Relaxed structures from a DFT study of these cases:
- an O vacancy with added N near the interface of amorphous Al2O3 on bixbyite In2O3(001)
- an O vacancy near the interface of amorphous Al2O3 on bixbyite In2O3(001)

They can include metastable forms and reference structures, such as a clean host or a free molecule. Learned potentials proposed many of the starting structures, and made any amorphous part.

A periodic cell (Al44In48NO137, charge +1, net moment 2 μB), relaxed in HSE06:
230
Lattice="10.1571 0 0 0 10.1571 0 0 0 26.5713" pbc="T T T"
O 6.443 4 0.174
O 1.951 4.508 0.261
O 3.87 9.499 0.362
In 2.686 7.788 0.942
In 7.872 2.699 1.11
In 0.085 4.968 1.067
In 7.607 7.767 1.138
In 0.215 9.845 1.066
In 5.294 0.583 1.24
In 2.711 2.8 1.236
In 5.353 5.444 1.265
O 9.314 1.249 2.099
O 1.198 6.437 2.14
O 6.31 9.101 2.132
O 4.191 4.058 2.247
O 4.007 6.808 2.338
O 1.717 9.177 2.418
O 8.745 4.141 2.477
O 6.795 6.354 2.528
O 9.075 8.673 2.471
O 3.667 1.351 2.555
O 6.499 1.739 2.627
O 1.381 3.639 2.687
In 7.824 0.133 3.307
In 2.652 5.255 3.306
In 0.486 7.769 3.632
In 9.978 2.683 3.663
In 5.522 7.771 3.664
In 4.917 2.685 3.752
In 2.665 0.164 3.985
In 7.796 5.231 4.047
O 1.346 1.708 4.825
O 6.443 3.683 4.822
O 9.118 6.813 4.793
O 4.016 8.735 4.789
O 6.797 9.2 4.845
O 8.74 1.281 4.86
O 3.663 4.146 4.919
O 1.735 6.366 4.881
O 6.326 6.444 5.238
O 1.259 9.118 5.21
O 4.099 1.344 5.286
O 9.207 4.04 5.255
In 0.138 0.506 6.189
In 2.682 2.723 6.203
In 7.78 2.702 6.212
In 5.23 4.89 6.224
In 0.161 5.595 6.204
In 2.666 7.785 6.208
In 7.778 7.79 6.179
In 5.243 9.98 6.192
O 6.348 1.359 7.188
O 1.274 4.069 7.204
O 4.095 6.422 7.187
O 9.196 9.131 7.175
O 8.743 6.369 7.546
O 1.689 1.312 7.552
O 9.11 1.738 7.635
O 6.796 4.122 7.552
O 1.347 6.829 7.649
O 6.438 8.758 7.588
O 3.65 9.203 7.596
O 4.02 3.65 7.705
In 7.766 0.176 8.398
In 2.68 5.251 8.431
In 0.483 2.734 8.738
In 4.944 7.73 8.66
In 9.955 7.789 8.745
In 5.583 2.693 8.76
In 2.594 0.187 9.033
In 7.78 5.241 9.073
O 6.439 6.79 9.823
O 6.802 1.306 9.949
O 4.006 1.577 9.93
O 9.119 3.684 9.864
O 1.377 8.781 9.885
O 8.745 9.216 9.924
O 1.725 4.132 9.982
O 3.63 6.436 9.968
O 1.235 1.378 10.331
O 6.354 4.055 10.294
O 9.213 6.448 10.32
N 4.256 8.985 10.378
In 2.662 2.671 11.35
In 7.793 2.739 11.283
In 0.134 4.885 11.302
In 5.244 5.601 11.283
In 7.73 7.788 11.263
In 0.106 10.02 11.309
In 5.242 0.636 11.396
In 2.609 7.782 11.363
O 4.12 4.025 12.151
O 6.254 9.159 12.182
O 9.167 1.384 12.374
O 1.208 6.431 12.373
O 8.743 4.141 12.63
O 6.78 6.391 12.595
O 9.069 8.782 12.623
O 6.439 1.85 12.665
O 1.338 3.649 12.735
O 4.008 6.851 12.69
O 1.648 9.205 12.662
O 3.626 1.315 12.84
In 7.679 0.136 13.446
In 2.712 5.252 13.401
In 0.359 7.761 13.818
In 4.908 2.736 13.901
In 9.982 2.737 13.927
In 5.487 7.721 13.951
In 7.851 5.31 14.152
In 2.546 0.063 14.298
O 3.785 4.223 14.812
O 6.972 8.936 14.847
O 8.89 6.985 14.855
O 4.159 9.051 14.972
O 1.042 1.413 15.069
O 6.7 3.567 15.097
O 8.662 1.121 15.197
O 5.797 1.231 15.204
O 6.092 6.122 15.241
O 9.323 4.166 15.321
O 2.15 6.281 15.255
O 1.087 8.916 15.426
Al 7.241 1.998 15.8
Al 7.985 8.071 15.95
Al 4.768 0.129 16.09
Al 10.132 0.172 16.096
O 3.326 1.155 16.225
Al 6.032 4.737 16.281
Al 3.043 4.912 16.296
O 1.579 3.859 16.404
Al 1.909 2.087 16.727
Al 0.031 4.757 16.723
Al 1.666 7.259 16.696
O 9.126 9.058 16.913
O 4.621 4.09 17.119
O 0.091 6.489 17.18
O 7.465 4.872 17.402
O 7.049 7.593 17.351
O 0.635 1.067 17.527
O 7.292 2.058 17.56
O 5.567 9.89 17.581
O 2.834 6.097 17.651
O 1.454 8.482 18.021
O 9.757 3.924 18.315
Al 7.993 3.461 18.429
Al 7.591 6.321 18.408
Al 9.853 8.146 18.363
O 2.448 2.778 18.454
Al 4.167 3.203 18.57
Al 5.847 8.29 18.584
Al 6.497 0.811 18.724
O 4.133 7.985 18.968
Al 0.758 0.707 19.274
O 4.998 1.807 19.375
Al 1.095 3.59 19.354
Al 3.349 6.212 19.41
O 6.209 6.594 19.402
O 8.901 6.96 19.447
Al 2.594 8.708 19.352
O 6.815 9.406 19.594
O 9.735 9.543 19.599
O 6.926 3.909 19.727
O 4.288 4.565 19.662
O 2.454 0.26 19.76
O 7.708 1.448 20.038
O 0.3 2.195 20.164
O 1.883 4.883 20.248
O 2.11 7.326 20.309
Al 5.944 5.319 20.603
Al 8.235 9.839 20.657
Al 3.931 1.018 20.779
Al 6.492 2.573 20.926
O 4.287 6.266 21.215
Al 8.57 6.789 21.258
Al 3.695 4.246 21.424
O 3.1 2.484 21.509
Al 9.269 2.271 21.567
Al 1.67 6.167 21.646
O 5.534 1.236 21.737
O 7.313 5.683 21.735
O 5.453 3.953 21.795
O 7.9 8.378 21.796
O 3.74 9.506 21.779
O 9.182 0.54 22.012
O 10.059 6.124 22
O 7.764 2.951 22.111
Al 3.992 7.725 22.197
O 0.152 3.397 22.499
O 2.495 4.679 22.689
Al 1.829 2.865 22.813
O 2.409 7.354 22.87
O 1.5 0.983 22.95
Al 6.948 4.247 23.089
Al 2.943 0.009 23.209
Al 6.945 8.313 23.339
Al 0.013 0.09 23.403
Al 9.972 4.964 23.4
Al 5.734 1.205 23.482
O 5.229 7.742 23.486
O 0.127 8.589 23.963
O 6.905 10.039 23.981
O 4.115 0.935 24.131
O 6.169 2.744 24.175
O 8.445 4.699 24.166
O 6.137 5.4 24.183
O 7.959 7.415 24.441
Al 1.77 7.716 24.544
O 1.653 3.162 24.595
O 0.872 5.885 24.562
O 2.507 9.365 24.664
O 9.498 1.067 24.783
Al 4.839 6.367 24.896
Al 2.327 4.871 25.149
Al 7.509 5.84 25.241
O 4.109 4.603 25.297
Al 7.932 0.363 25.375
Al 9.463 7.802 25.4
O 3.149 6.833 25.47
Al 0.472 2.266 25.576
Al 5.266 3.287 25.579
Al 3.231 0.491 25.754
O 6.035 6.734 26.298
O 0.888 8.095 26.339
O 8.623 9.167 26.32
O 4.218 2.022 26.441
O 1.593 1.188 26.538
O 6.955 1.17 26.53
O 8.8 6.363 26.541
O 9.588 3.233 26.565

A periodic cell (Al44In48NO137, net moment 1 μB), relaxed in HSE06:
230
Lattice="10.1571 0 0 0 10.1571 0 0 0 26.5713" pbc="T T T"
O 6.439 3.999 0.174
O 1.942 4.498 0.256
O 3.867 9.496 0.361
In 2.677 7.787 0.953
In 7.865 2.696 1.12
In 0.084 4.958 1.085
In 7.609 7.766 1.149
In 0.209 9.845 1.078
In 5.287 0.582 1.25
In 2.707 2.799 1.245
In 5.353 5.445 1.274
O 9.307 1.249 2.101
O 1.194 6.439 2.142
O 6.309 9.101 2.131
O 4.186 4.056 2.242
O 4.005 6.806 2.335
O 1.713 9.178 2.418
O 8.735 4.141 2.481
O 6.794 6.354 2.528
O 9.073 8.674 2.475
O 3.659 1.351 2.555
O 6.492 1.739 2.629
O 1.366 3.644 2.683
In 7.819 0.133 3.325
In 2.648 5.257 3.319
In 9.972 2.685 3.682
In 0.481 7.768 3.651
In 5.518 7.776 3.674
In 4.91 2.69 3.766
In 2.661 0.165 3.998
In 7.79 5.233 4.062
O 1.343 1.71 4.829
O 6.437 3.69 4.826
O 9.106 6.816 4.8
O 4.005 8.736 4.776
O 6.787 9.2 4.849
O 8.738 1.285 4.864
O 3.655 4.151 4.91
O 1.728 6.373 4.882
O 6.318 6.446 5.232
O 1.251 9.121 5.21
O 4.093 1.345 5.28
O 9.201 4.043 5.258
In 0.14 0.507 6.214
In 2.678 2.722 6.219
In 7.77 2.705 6.228
In 5.217 4.913 6.241
In 0.156 5.598 6.222
In 2.667 7.79 6.229
In 7.756 7.788 6.206
In 5.226 9.977 6.214
O 6.337 1.367 7.181
O 1.267 4.065 7.203
O 4.098 6.458 7.201
O 9.181 9.13 7.173
O 8.735 6.37 7.549
O 1.69 1.31 7.566
O 9.105 1.736 7.635
O 6.793 4.132 7.553
O 1.337 6.824 7.648
O 6.41 8.755 7.603
O 3.627 9.235 7.567
O 4.024 3.672 7.666
In 7.748 0.17 8.404
In 2.682 5.243 8.44
In 0.48 2.723 8.756
In 5.567 2.708 8.769
In 4.887 7.779 8.754
In 9.952 7.795 8.756
In 2.635 0.205 9.074
In 7.774 5.246 9.087
O 6.44 6.799 9.83
O 6.797 1.305 9.934
O 3.984 1.713 9.897
O 9.108 3.677 9.867
O 1.351 8.791 9.866
O 8.729 9.215 9.926
O 1.698 4.119 9.977
O 3.637 6.331 9.973
O 1.232 1.375 10.347
O 6.363 4.055 10.296
O 9.212 6.444 10.321
N 4.213 9.084 10.378
In 5.214 0.559 11.334
In 2.671 2.683 11.345
In 7.782 2.721 11.282
In 0.142 4.887 11.301
In 5.248 5.593 11.278
In 2.69 7.817 11.306
In 7.728 7.785 11.273
In 0.118 10.003 11.304
O 4.134 4.023 12.168
O 6.304 9.124 12.236
O 1.243 6.436 12.342
O 9.17 1.373 12.378
O 6.418 1.812 12.635
O 8.756 4.122 12.633
O 6.803 6.357 12.594
O 9.095 8.771 12.625
O 1.352 3.656 12.746
O 4.036 6.856 12.693
O 1.663 9.193 12.662
O 3.611 1.322 12.848
In 7.68 0.124 13.434
In 2.737 5.268 13.383
In 0.391 7.75 13.789
In 4.912 2.731 13.864
In 9.992 2.728 13.914
In 5.523 7.743 13.922
In 7.871 5.31 14.145
In 2.564 0.059 14.276
O 3.822 4.249 14.813
O 8.917 6.985 14.853
O 6.984 8.955 14.882
O 4.169 9.049 14.976
O 1.056 1.401 15.072
O 6.715 3.569 15.086
O 8.674 1.121 15.201
O 5.797 1.245 15.209
O 6.123 6.145 15.247
O 2.134 6.272 15.249
O 9.34 4.16 15.324
O 1.105 8.892 15.437
Al 7.25 1.999 15.79
Al 8.001 8.062 15.947
Al 4.779 0.13 16.085
Al 10.141 0.166 16.089
O 3.337 1.151 16.248
Al 6.026 4.74 16.251
Al 3.049 4.924 16.283
O 1.597 3.857 16.414
Al 1.917 2.079 16.719
Al 0.051 4.765 16.714
Al 1.662 7.29 16.664
O 9.14 9.053 16.917
O 4.629 4.095 17.121
O 0.101 6.495 17.19
O 7.457 4.874 17.395
O 7.067 7.602 17.362
O 0.639 1.065 17.526
O 7.301 2.057 17.558
O 2.844 6.114 17.638
O 5.57 9.893 17.586
O 1.46 8.487 18.026
O 9.76 3.93 18.31
Al 7.994 3.472 18.411
Al 7.592 6.318 18.404
Al 9.861 8.134 18.358
O 2.453 2.769 18.463
Al 4.17 3.201 18.56
Al 5.855 8.294 18.579
Al 6.507 0.812 18.719
O 4.143 7.987 18.976
Al 0.762 0.7 19.267
Al 1.096 3.584 19.344
Al 2.6 8.707 19.349
O 5.01 1.813 19.382
Al 3.354 6.214 19.394
O 6.214 6.593 19.404
O 8.902 6.952 19.449
O 6.819 9.408 19.598
O 9.74 9.536 19.603
O 6.936 3.906 19.725
O 4.289 4.565 19.657
O 2.459 0.258 19.764
O 7.717 1.444 20.048
O 0.301 2.189 20.158
O 1.881 4.878 20.242
O 2.118 7.323 20.308
Al 5.944 5.313 20.597
Al 8.24 9.833 20.656
Al 3.931 1.017 20.777
Al 6.488 2.569 20.92
O 4.288 6.26 21.216
Al 8.568 6.783 21.253
Al 3.691 4.246 21.415
O 3.099 2.481 21.509
Al 9.257 2.264 21.55
Al 1.669 6.163 21.639
O 5.531 1.232 21.739
O 7.311 5.677 21.735
O 5.45 3.949 21.789
O 7.899 8.373 21.797
O 3.741 9.503 21.782
O 9.182 0.536 22.014
O 10.058 6.121 21.997
O 7.756 2.945 22.112
Al 3.989 7.721 22.194
O 0.144 3.392 22.487
O 2.488 4.677 22.681
Al 1.821 2.863 22.805
O 2.406 7.352 22.868
O 1.499 0.981 22.951
Al 6.945 4.245 23.087
Al 2.943 0.007 23.21
Al 6.944 8.31 23.339
Al 0.011 0.091 23.405
Al 9.971 4.958 23.395
Al 5.733 1.204 23.483
O 5.227 7.74 23.483
O 0.123 8.589 23.965
O 6.904 10.036 23.982
O 4.115 0.932 24.133
O 6.165 2.743 24.176
O 8.443 4.698 24.164
O 6.135 5.398 24.181
O 7.956 7.412 24.441
Al 1.768 7.713 24.545
O 1.64 3.164 24.587
O 0.868 5.882 24.557
O 2.506 9.362 24.663
O 9.494 1.067 24.784
Al 4.835 6.36 24.897
Al 2.321 4.869 25.148
Al 7.506 5.838 25.244
O 4.103 4.596 25.286
Al 7.929 0.362 25.379
Al 9.46 7.8 25.404
O 3.145 6.827 25.467
Al 0.468 2.268 25.58
Al 5.261 3.283 25.582
Al 3.228 0.489 25.757
O 6.03 6.728 26.296
O 0.887 8.092 26.336
O 8.621 9.166 26.321
O 4.213 2.02 26.44
O 1.589 1.188 26.535
O 6.949 1.171 26.529
O 8.797 6.362 26.542
O 9.58 3.232 26.566

A periodic cell (Al44In48NO137, charge -1), relaxed in HSE06:
230
Lattice="10.1571 0 0 0 10.1571 0 0 0 26.5713" pbc="T T T"
O 6.445 3.996 0.166
O 1.938 4.484 0.247
O 3.871 9.485 0.354
In 2.672 7.78 0.959
In 7.866 2.688 1.13
In 0.087 4.944 1.097
In 0.207 9.841 1.081
In 2.71 2.792 1.247
In 7.618 7.758 1.153
In 5.285 0.574 1.256
In 5.356 5.437 1.272
O 9.309 1.245 2.098
O 1.193 6.433 2.137
O 6.317 9.096 2.119
O 4.19 4.044 2.234
O 4.006 6.789 2.313
O 1.712 9.173 2.402
O 3.657 1.346 2.544
O 8.735 4.134 2.483
O 6.799 6.345 2.521
O 9.077 8.667 2.471
O 6.493 1.733 2.627
O 1.362 3.639 2.678
In 7.825 0.13 3.336
In 2.653 5.248 3.326
In 9.979 2.678 3.702
In 0.481 7.761 3.659
In 5.526 7.77 3.666
In 4.912 2.69 3.775
In 2.664 0.158 3.998
In 7.792 5.228 4.073
O 3.998 8.725 4.705
O 1.353 1.707 4.84
O 6.443 3.689 4.826
O 9.105 6.809 4.801
O 6.789 9.191 4.84
O 8.749 1.28 4.865
O 3.657 4.146 4.903
O 1.728 6.366 4.872
O 6.32 6.442 5.222
O 1.244 9.118 5.188
O 4.099 1.344 5.26
O 9.207 4.039 5.259
In 0.166 0.498 6.242
In 2.692 2.705 6.245
In 7.775 2.701 6.242
In 0.162 5.589 6.238
In 2.68 7.782 6.216
In 7.753 7.783 6.219
In 5.222 9.97 6.206
In 5.217 4.921 6.255
O 6.337 1.371 7.168
O 1.272 4.049 7.207
O 4.106 6.462 7.21
O 9.183 9.123 7.167
O 3.62 9.238 7.44
O 8.733 6.362 7.549
O 1.722 1.285 7.599
O 9.121 1.73 7.632
O 4.034 3.682 7.647
O 6.801 4.135 7.555
O 1.335 6.816 7.634
O 6.412 8.756 7.597
In 7.74 0.17 8.398
In 2.689 5.25 8.446
In 0.501 2.701 8.781
In 5.572 2.726 8.787
In 9.941 7.786 8.766
In 4.853 7.851 8.796
In 2.708 0.165 9.123
In 7.771 5.251 9.102
O 6.428 6.814 9.824
O 6.808 1.309 9.922
O 4.02 1.849 9.934
O 9.114 3.668 9.872
O 1.263 8.753 9.896
O 8.688 9.214 9.924
O 1.693 4.133 9.98
O 3.636 6.324 9.982
O 6.381 4.074 10.31
O 9.191 6.433 10.329
N 4.079 9.184 10.284
O 1.242 1.377 10.364
In 5.186 0.5 11.284
In 2.683 2.698 11.348
In 7.779 2.713 11.281
In 0.148 4.896 11.302
In 5.245 5.612 11.273
In 7.713 7.795 11.267
In 2.736 7.881 11.293
In 0.114 9.995 11.288
O 4.143 4.049 12.19
O 1.25 6.442 12.347
O 6.317 9.126 12.262
O 9.173 1.373 12.385
O 6.404 1.793 12.617
O 8.762 4.12 12.639
O 6.806 6.359 12.599
O 9.091 8.773 12.624
O 4.04 6.872 12.708
O 1.654 9.204 12.684
O 1.362 3.667 12.758
O 3.594 1.339 12.877
In 7.677 0.129 13.423
In 2.749 5.288 13.381
In 4.917 2.738 13.836
In 0.393 7.76 13.769
In 9.999 2.732 13.904
In 5.531 7.762 13.913
In 7.881 5.319 14.139
In 2.567 0.067 14.272
O 3.852 4.279 14.826
O 8.926 6.992 14.861
O 6.982 8.975 14.899
O 4.165 9.056 14.993
O 1.059 1.406 15.088
O 6.725 3.575 15.08
O 8.677 1.124 15.21
O 5.789 1.264 15.22
O 9.35 4.163 15.331
O 6.141 6.166 15.256
O 2.128 6.269 15.262
O 1.104 8.886 15.451
Al 7.251 2.005 15.784
Al 7.997 8.066 15.943
Al 4.777 0.141 16.088
Al 10.137 0.168 16.089
Al 6.011 4.742 16.227
O 3.34 1.156 16.286
Al 3.052 4.937 16.283
O 1.607 3.862 16.432
Al 1.913 2.079 16.721
Al 0.061 4.775 16.711
Al 1.657 7.313 16.651
O 9.137 9.056 16.924
O 4.634 4.099 17.131
O 0.106 6.504 17.204
O 7.446 4.879 17.39
O 7.069 7.613 17.37
O 0.631 1.069 17.533
O 7.305 2.059 17.56
O 2.854 6.129 17.642
O 5.571 9.899 17.593
O 1.458 8.496 18.032
O 9.758 3.938 18.311
Al 7.991 3.484 18.397
Al 7.583 6.319 18.398
Al 9.859 8.128 18.352
O 2.45 2.764 18.478
Al 4.166 3.198 18.555
Al 5.856 8.302 18.576
Al 6.513 0.815 18.716
O 4.146 7.999 18.989
Al 0.759 0.696 19.266
Al 1.09 3.581 19.343
O 5.014 1.817 19.389
Al 3.373 6.226 19.389
O 6.205 6.59 19.402
Al 2.596 8.707 19.352
O 8.894 6.949 19.45
O 6.817 9.41 19.603
O 9.74 9.529 19.61
O 6.938 3.902 19.724
O 4.285 4.563 19.657
O 2.456 0.257 19.773
O 7.718 1.439 20.055
O 0.296 2.184 20.159
O 1.876 4.863 20.258
O 2.119 7.315 20.305
Al 5.942 5.306 20.593
Al 8.24 9.828 20.657
Al 3.929 1.015 20.775
Al 6.482 2.564 20.915
O 4.288 6.26 21.215
Al 8.564 6.779 21.25
Al 3.681 4.242 21.409
Al 9.248 2.259 21.543
O 3.097 2.476 21.513
Al 1.667 6.157 21.636
O 5.529 1.226 21.74
O 7.308 5.672 21.732
O 5.444 3.944 21.785
O 7.897 8.368 21.798
O 3.739 9.498 21.782
O 9.178 0.533 22.017
O 10.054 6.117 21.995
O 7.75 2.941 22.111
Al 3.986 7.718 22.193
O 0.138 3.387 22.484
O 2.49 4.673 22.688
Al 1.816 2.859 22.803
O 1.497 0.975 22.948
O 2.401 7.348 22.864
Al 6.939 4.24 23.084
Al 2.941 0.003 23.208
Al 6.942 8.305 23.34
Al 0.009 0.088 23.405
Al 9.966 4.953 23.393
Al 5.732 1.198 23.483
O 5.225 7.738 23.481
O 0.119 8.584 23.96
O 6.903 10.032 23.982
O 4.114 0.925 24.131
O 6.161 2.739 24.174
O 8.437 4.693 24.16
O 6.131 5.395 24.173
O 7.955 7.405 24.438
Al 1.764 7.707 24.545
O 1.637 3.157 24.582
O 0.863 5.875 24.551
O 2.505 9.356 24.659
O 9.493 1.064 24.783
Al 4.832 6.35 24.897
Al 2.321 4.864 25.143
Al 7.5 5.831 25.245
O 4.104 4.585 25.287
Al 7.929 0.358 25.381
Al 9.459 7.792 25.401
O 3.141 6.813 25.455
Al 0.468 2.264 25.582
Al 5.263 3.273 25.585
Al 3.228 0.481 25.757
O 6.029 6.719 26.288
O 0.888 8.08 26.324
O 8.623 9.161 26.316
O 4.214 2.011 26.436
O 1.59 1.18 26.528
O 6.946 1.17 26.525
O 8.795 6.356 26.538
O 9.576 3.226 26.564

A periodic cell (Al44In48NO137, charge +3, net moment 2 μB), relaxed in HSE06:
230
Lattice="10.1571 0 0 0 10.1571 0 0 0 26.5713" pbc="T T T"
O 6.681 4.077 0.098
O 2.117 4.517 0.153
O 3.888 9.339 0.335
In 0.192 4.929 0.968
In 2.637 7.71 0.965
In 0.218 9.781 1.057
In 7.96 2.688 1.154
In 2.756 2.756 1.161
In 5.324 5.385 1.176
In 7.626 7.703 1.163
In 5.262 0.479 1.282
O 9.323 1.203 2.076
O 1.214 6.385 2.109
O 6.328 9.053 2.132
O 4.256 3.968 2.19
O 4.001 6.732 2.31
O 1.713 9.115 2.414
O 8.823 4.129 2.473
O 6.768 6.284 2.498
O 9.085 8.627 2.467
O 3.673 1.286 2.551
O 6.522 1.69 2.585
O 1.421 3.596 2.585
In 7.839 0.096 3.303
In 2.681 5.189 3.267
In 10.027 2.673 3.634
In 0.491 7.712 3.622
In 5.519 7.708 3.645
In 4.938 2.627 3.728
In 2.663 0.122 3.978
In 7.815 5.198 4.014
O 8.757 1.265 4.828
O 1.365 1.691 4.794
O 6.467 3.64 4.791
O 1.735 6.3 4.841
O 9.123 6.78 4.786
O 4.025 8.694 4.762
O 6.802 9.172 4.834
O 3.675 4.09 4.862
O 9.236 4.012 5.236
O 6.339 6.415 5.22
O 1.259 9.081 5.197
O 4.107 1.302 5.286
In 0.118 0.484 6.143
In 2.667 7.715 6.146
In 2.704 2.697 6.191
In 7.812 2.682 6.186
In 5.245 4.841 6.163
In 0.166 5.558 6.197
In 7.788 7.774 6.155
In 5.257 9.954 6.177
O 4.084 6.342 7.125
O 6.369 1.349 7.178
O 1.296 4.033 7.21
O 9.19 9.122 7.172
O 1.656 1.274 7.488
O 6.851 4.144 7.516
O 8.732 6.356 7.537
O 9.115 1.731 7.63
O 1.337 6.805 7.626
O 6.436 8.75 7.584
O 3.659 9.061 7.583
O 4.065 3.658 7.655
In 7.769 0.186 8.413
In 2.683 5.238 8.421
In 4.962 7.622 8.536
In 0.485 2.727 8.741
In 5.693 2.77 8.705
In 9.905 7.751 8.724
In 2.347 10.121 8.861
In 7.787 5.257 9.083
O 3.929 1.95 9.778
O 6.41 6.848 9.832
O 9.13 3.692 9.873
O 3.641 6.598 9.927
O 1.313 8.666 9.908
O 8.739 9.224 9.931
N 3.999 0.614 9.989
O 6.793 1.355 9.963
O 1.727 4.184 10.006
O 1.228 1.375 10.297
O 6.374 4.113 10.294
O 9.189 6.447 10.331
In 7.811 2.762 11.296
In 0.112 4.897 11.326
In 5.245 5.641 11.302
In 7.746 7.79 11.295
In 0.109 10.039 11.323
In 2.591 2.722 11.41
In 2.516 7.699 11.38
In 5.362 0.609 11.553
O 4.096 4.085 12.164
O 6.293 9.115 12.239
O 9.189 1.399 12.394
O 1.169 6.431 12.44
O 6.777 6.396 12.617
O 9.103 8.782 12.634
O 1.722 9.238 12.585
O 6.497 1.89 12.718
O 8.738 4.161 12.66
O 3.991 6.902 12.673
O 3.634 1.387 12.829
O 1.321 3.7 12.775
In 7.75 0.13 13.49
In 2.709 5.29 13.461
In 4.92 2.796 13.902
In 0.355 7.785 13.879
In 9.961 2.786 13.967
In 5.478 7.755 13.982
In 7.847 5.336 14.191
In 2.507 0.139 14.293
O 3.811 4.269 14.844
O 8.891 6.996 14.91
O 6.971 8.967 14.874
O 4.143 9.123 14.943
O 1.046 1.545 15.112
O 6.699 3.607 15.096
O 8.651 1.163 15.216
O 5.775 1.289 15.194
O 6.068 6.15 15.273
O 2.173 6.335 15.323
O 0.989 9.123 15.294
O 9.32 4.196 15.379
Al 7.222 2.036 15.806
Al 7.978 8.098 15.97
Al 4.739 0.197 16.073
Al 10.099 0.242 16.104
O 3.302 1.201 16.268
Al 6.023 4.747 16.299
Al 3.097 4.912 16.348
O 1.602 3.923 16.474
Al 1.884 2.133 16.77
Al 0.022 4.749 16.8
Al 1.746 7.146 16.853
O 9.118 9.077 16.924
O 4.632 4.077 17.166
O 0.139 6.472 17.28
O 7.467 4.876 17.41
O 7.024 7.616 17.359
O 5.604 9.966 17.528
O 0.598 1.109 17.557
O 7.289 2.1 17.561
O 3.009 6.13 17.698
O 1.442 8.514 17.96
Al 9.821 8.142 18.343
O 9.761 3.939 18.407
Al 7.462 6.311 18.418
O 2.408 2.814 18.531
Al 7.992 3.474 18.47
Al 5.85 8.413 18.495
Al 4.134 3.22 18.626
Al 6.496 0.861 18.713
O 4.161 8.176 18.941
Al 0.719 0.723 19.297
O 5.954 6.502 19.271
Al 2.56 8.742 19.298
O 4.978 1.813 19.387
Al 3.772 6.391 19.371
O 8.767 6.965 19.444
Al 1.081 3.577 19.495
O 6.817 9.426 19.568
O 9.733 9.518 19.616
O 6.883 3.935 19.735
O 4.201 4.566 19.745
O 2.411 0.265 19.766
O 7.688 1.468 20.016
O 2.168 7.25 20.139
O 0.265 2.173 20.24
O 1.805 4.708 20.649
Al 5.884 5.281 20.634
Al 8.217 9.868 20.647
Al 3.91 0.996 20.775
Al 6.483 2.565 20.925
O 4.36 6.345 21.215
Al 8.475 6.806 21.249
O 3.07 2.407 21.546
Al 3.604 4.193 21.511
Al 1.519 6.293 21.464
O 5.536 1.196 21.721
Al 9.293 2.285 21.665
O 5.419 3.921 21.814
O 7.2 5.742 21.762
O 7.874 8.405 21.79
O 3.704 9.481 21.77
O 9.13 0.544 22.041
O 9.963 6.137 21.965
O 7.77 3.003 22.083
Al 3.958 7.731 22.197
O 0.188 3.378 22.631
O 2.328 7.286 22.752
Al 1.877 2.781 22.931
O 1.457 0.908 22.983
Al 6.839 4.203 23.102
O 2.796 4.444 23.083
Al 2.909 10.12 23.203
Al 6.973 8.32 23.337
Al 10.121 0.032 23.409
Al 9.88 4.963 23.391
Al 5.703 1.144 23.457
O 5.229 7.81 23.481
O 0.068 8.522 23.955
O 6.895 10.016 24
O 4.099 0.854 24.14
O 6.193 2.674 24.138
O 8.322 4.697 24.139
O 5.915 5.31 24.28
O 0.853 5.799 24.506
O 7.87 7.327 24.46
Al 1.721 7.582 24.483
O 2.535 9.212 24.617
O 1.731 2.974 24.702
O 9.48 1.01 24.805
Al 2.453 4.759 24.942
Al 4.919 6.654 24.863
O 3.191 6.637 25.263
Al 7.898 0.373 25.388
Al 7.43 5.705 25.351
Al 9.399 7.75 25.392
Al 0.498 2.144 25.598
O 4.302 4.335 25.577
Al 3.232 0.345 25.746
Al 5.554 2.968 25.737
O 6.025 6.78 26.313
O 0.884 7.992 26.298
O 8.576 9.154 26.327
O 6.873 1.33 26.428
O 4.272 1.857 26.483
O 8.795 6.314 26.54
O 1.609 1.042 26.553
O 9.667 3.182 26.565
